Relaxed crystal structures

Lu2BeO4 (Fd-3m), relaxed in r2SCAN:
{"group": "Fd-3m", "origin": 2, "cell": {"a": 8.73}, "sites": [["Be", "8a", 0.125, 0.125, 0.125], ["Lu", "16d", 0.5, 0.5, 0.5], ["O", "32e", 0.246, 0.246, 0.246]]}

Lu2BeO4 (I4/mmm), relaxed in r2SCAN:
{"group": "I4/mmm", "cell": {"a": 3.41, "c": 11.851}, "sites": [["Be", "2a", 0, 0, 0], ["Lu", "4e", 0, 0, 0.3644], ["O", "4c", 0, 0.5, 0], ["O", "4e", 0, 0, 0.1774]]}

Lu2BeO4 (C2/m), relaxed in r2SCAN:
{"group": "C2/m", "cell": {"a": 12.312, "b": 3.412, "c": 6.854, "beta": 106.1}, "sites": [["Lu", "4i", 0.3635, 0, 0.4219], ["Lu", "4i", 0.367, 0, 0.9437], ["Be", "4i", 0.0233, 0, 0.265], ["O", "2a", 0, 0, 0], ["O", "2c", 0, 0, 0.5], ["O", "4i", 0.1726, 0, 0.3397], ["O", "4i", 0.1829, 0, 0.8383], ["O", "4i", 0.496, 0, 0.7469]]}

Y2BeO4 (I4/mmm), relaxed in r2SCAN:
{"group": "I4/mmm", "cell": {"a": 3.455, "c": 12.125}, "sites": [["Be", "2a", 0, 0, 0], ["Y", "4e", 0, 0, 0.3644], ["O", "4c", 0, 0.5, 0], ["O", "4e", 0, 0, 0.1765]]}

Lu2BeO4 (I-42d), relaxed in r2SCAN:
{"group": "I-42d", "cell": {"a": 7.192, "c": 6.662}, "sites": [["Be", "4a", 0, 0, 0], ["Lu", "8d", 0.2709, 0.25, 0.125], ["O", "16e", 0.0448, 0.1958, 0.8744]]}

La2BeO4 (I-42d), relaxed in r2SCAN:
{"group": "I-42d", "cell": {"a": 7.691, "c": 7.33}, "sites": [["Be", "4a", 0, 0, 0], ["La", "8d", 0.265, 0.25, 0.125], ["O", "16e", 0.0458, 0.1772, 0.8743]]}

MgSc2O4 (Pbam), relaxed in r2SCAN:
{"group": "Pbam", "cell": {"a": 5.286, "b": 9.03, "c": 3.085}, "sites": [["Mg", "2a", 0, 0, 0], ["Sc", "4h", 0.068, 0.3298, 0.5], ["O", "4h", 0.2591, 0.0371, 0.5], ["O", "4g", 0.3551, 0.2892, 0]]}

Lu2BeO4 (Fddd), relaxed in r2SCAN:
{"group": "Fddd", "origin": 2, "cell": {"a": 6.123, "b": 11.14, "c": 9.55}, "sites": [["Be", "8a", 0.125, 0.125, 0.125], ["Lu", "16g", 0.125, 0.125, 0.4288], ["O", "32h", 0.9594, 0.0573, 0.2387]]}

Lu2BeO4 (I4/mmm), relaxed in r2SCAN:
{"group": "I4/mmm", "cell": {"a": 3.666, "c": 11.396}, "sites": [["Be", "2a", 0, 0, 0], ["Lu", "4e", 0, 0, 0.3518], ["O", "4c", 0, 0.5, 0], ["O", "4d", 0, 0.5, 0.25]]}
